Relaxed surfaces of TiNiGe (Pnma)

Miller indices refer to the conventional cell with roughly a = 6.2 Å, b = 3.7 Å, c = 7.1 Å. A slab's termination, or an adsorbate's site, needn't be the most stable one. Unless it was free, the lattice is the bulk crystal's, which may come from another functional.

A (210) slab (16 Ge, 16 Ni and 16 Ti atoms), relaxed in RPBE:
48
Lattice="7.2244 0 0 0 9.8526 0 0 0 23.2493" pbc="T T F"
Ge 6.326 2.352 7.253
Ge 4.51 7.278 7.253
Ti 5.018 4.734 7.699
Ti 5.818 9.661 7.699
Ni 4.091 1.856 8.069
Ni 6.746 6.782 8.069
Ni 0.358 4.187 8.217
Ni 3.254 9.114 8.217
Ge 2.685 3.753 8.307
Ge 0.928 8.68 8.307
Ti 1.317 1.449 8.502
Ti 2.295 6.375 8.502
Ge 4.486 0.329 9.915
Ti 5.85 2.645 9.945
Ge 6.35 5.256 9.915
Ti 4.986 7.571 9.945
Ni 4.008 4.696 10.237
Ni 6.829 9.623 10.237
Ni 3.125 2.229 10.486
Ni 0.488 7.155 10.486
Ti 1.404 4.247 10.792
Ti 2.208 9.173 10.792
Ge 0.833 1.661 11.066
Ge 2.779 6.587 11.066
Ge 4.446 3.265 12.184
Ge 6.391 8.192 12.184
Ti 5.016 0.679 12.458
Ti 5.82 5.605 12.458
Ni 6.737 2.697 12.764
Ni 4.1 7.624 12.764
Ni 0.396 0.23 13.012
Ni 3.216 5.156 13.012
Ti 2.238 2.282 13.304
Ge 0.874 4.597 13.335
Ti 1.374 7.208 13.304
Ge 2.738 9.523 13.335
Ti 4.929 3.478 14.747
Ti 5.908 8.404 14.747
Ge 6.297 1.173 14.942
Ge 4.54 6.099 14.942
Ni 3.97 0.739 15.032
Ni 6.867 5.665 15.032
Ni 0.478 3.07 15.18
Ni 3.134 7.997 15.18
Ti 1.406 0.192 15.55
Ti 2.206 5.118 15.55
Ge 2.714 2.574 15.996
Ge 0.898 7.501 15.996

A (210) slab with H added as an adsorbate (16 Ge, 1 H, 16 Ni and 16 Ti atoms), relaxed in RPBE with the first 24 atoms held:
49
Lattice="7.2244 0 0 0 9.8526 0 0 0 23.2493" pbc="T T F"
Ge 6.326 2.352 6.003
Ge 4.51 7.278 6.003
Ti 5.018 4.734 6.449
Ti 5.818 9.661 6.449
Ni 4.091 1.856 6.819
Ni 6.746 6.782 6.819
Ni 0.358 4.187 6.967
Ni 3.254 9.114 6.967
Ge 2.685 3.753 7.057
Ge 0.928 8.68 7.057
Ti 1.317 1.449 7.252
Ti 2.295 6.375 7.252
Ge 4.486 0.329 8.665
Ti 5.85 2.645 8.695
Ge 6.35 5.256 8.665
Ti 4.986 7.571 8.695
Ni 4.008 4.696 8.987
Ni 6.829 9.623 8.987
Ni 3.125 2.229 9.236
Ni 0.488 7.155 9.236
Ti 1.404 4.247 9.542
Ti 2.208 9.173 9.542
Ge 0.833 1.661 9.816
Ge 2.779 6.587 9.816
Ge 6.384 8.184 10.928
Ge 4.445 3.26 10.952
Ti 5.014 0.676 11.204
Ti 5.824 5.604 11.197
Ni 6.749 2.706 11.518
Ni 4.096 7.623 11.513
Ni 0.397 0.216 11.728
Ni 3.213 5.153 11.762
Ti 2.226 2.273 12.058
Ge 0.872 4.596 12.103
Ti 1.353 7.19 12.06
Ge 2.736 9.518 12.083
Ti 4.962 3.513 13.537
Ti 5.915 8.41 13.482
Ge 6.323 1.182 13.647
Ge 4.55 6.13 13.659
Ni 3.983 0.762 13.766
Ni 6.868 5.617 13.889
Ni 3.124 8.006 13.927
Ni 0.455 3.109 14.011
Ti 1.422 0.204 14.302
Ti 2.23 5.145 14.305
Ge 2.721 2.595 14.731
H 6.542 4.154 14.693
Ge 0.896 7.521 14.742

A (210) slab with N added as an adsorbate (16 Ge, 1 N, 16 Ni and 16 Ti atoms), relaxed in RPBE with the first 24 atoms held:
49
Lattice="7.2244 0 0 0 9.8526 0 0 0 23.2493" pbc="T T F"
Ge 6.326 2.352 6.003
Ge 4.51 7.278 6.003
Ti 5.018 4.734 6.449
Ti 5.818 9.661 6.449
Ni 4.091 1.856 6.819
Ni 6.746 6.782 6.819
Ni 0.358 4.187 6.967
Ni 3.254 9.114 6.967
Ge 2.685 3.753 7.057
Ge 0.928 8.68 7.057
Ti 1.317 1.449 7.252
Ti 2.295 6.375 7.252
Ge 4.486 0.329 8.665
Ti 5.85 2.645 8.695
Ge 6.35 5.256 8.665
Ti 4.986 7.571 8.695
Ni 4.008 4.696 8.987
Ni 6.829 9.623 8.987
Ni 3.125 2.229 9.236
Ni 0.488 7.155 9.236
Ti 1.404 4.247 9.542
Ti 2.208 9.173 9.542
Ge 0.833 1.661 9.816
Ge 2.779 6.587 9.816
Ge 4.446 3.262 10.933
Ge 6.383 8.184 10.969
Ti 4.984 0.661 11.175
Ti 5.821 5.609 11.205
Ni 6.741 2.729 11.476
Ni 4.088 7.636 11.515
Ni 0.393 0.207 11.772
Ni 3.227 5.154 11.755
Ti 1.392 7.197 12.037
Ti 2.238 2.295 12.063
Ge 0.886 4.604 12.067
Ge 2.719 9.53 12.117
Ge 6.259 1.321 13.487
Ti 4.878 3.544 13.512
Ge 4.535 6.155 13.682
Ti 5.954 8.476 13.656
Ni 3.983 0.733 13.799
Ni 6.84 5.599 13.764
Ni 0.497 3.094 13.944
Ni 3.103 8.027 13.954
Ti 2.257 5.023 14.284
Ti 1.29 0.162 14.369
Ge 2.716 2.524 14.78
Ge 1.011 7.235 14.842
N 7.179 8.85 15.088

A (210) slab with N added as an adsorbate (16 Ge, 1 N, 16 Ni and 16 Ti atoms), relaxed in RPBE with the first 24 atoms held:
49
Lattice="7.2244 0 0 0 9.8526 0 0 0 23.2493" pbc="T T F"
Ge 6.326 2.352 6.003
Ge 4.51 7.278 6.003
Ti 5.018 4.734 6.449
Ti 5.818 9.661 6.449
Ni 4.091 1.856 6.819
Ni 6.746 6.782 6.819
Ni 0.358 4.187 6.967
Ni 3.254 9.114 6.967
Ge 2.685 3.753 7.057
Ge 0.928 8.68 7.057
Ti 1.317 1.449 7.252
Ti 2.295 6.375 7.252
Ge 4.486 0.329 8.665
Ti 5.85 2.645 8.695
Ge 6.35 5.256 8.665
Ti 4.986 7.571 8.695
Ni 4.008 4.696 8.987
Ni 6.829 9.623 8.987
Ni 3.125 2.229 9.236
Ni 0.488 7.155 9.236
Ti 1.404 4.247 9.542
Ti 2.208 9.173 9.542
Ge 0.833 1.661 9.816
Ge 2.779 6.587 9.816
Ge 4.416 3.256 10.895
Ge 6.384 8.189 10.931
Ti 4.99 0.666 11.195
Ti 5.787 5.614 11.192
Ni 6.721 2.677 11.487
Ni 4.078 7.648 11.525
Ni 3.183 5.157 11.726
Ni 0.373 0.221 11.782
Ge 0.831 4.584 12.082
Ti 1.373 7.204 12.066
Ge 2.732 9.56 12.132
Ti 2.281 2.355 12.287
Ti 4.967 3.532 13.392
Ti 5.897 8.328 13.487
Ge 6.183 1.105 13.688
Ge 4.474 6.094 13.685
Ni 6.814 5.593 13.78
Ni 3.794 0.911 13.897
Ni 0.281 3.051 13.921
Ni 3.099 8.001 13.946
N 3.299 2.9 14.032
Ti 2.249 4.768 14.294
Ti 1.227 9.811 14.29
Ge 0.896 7.305 14.764
Ge 1.994 2.288 15.42
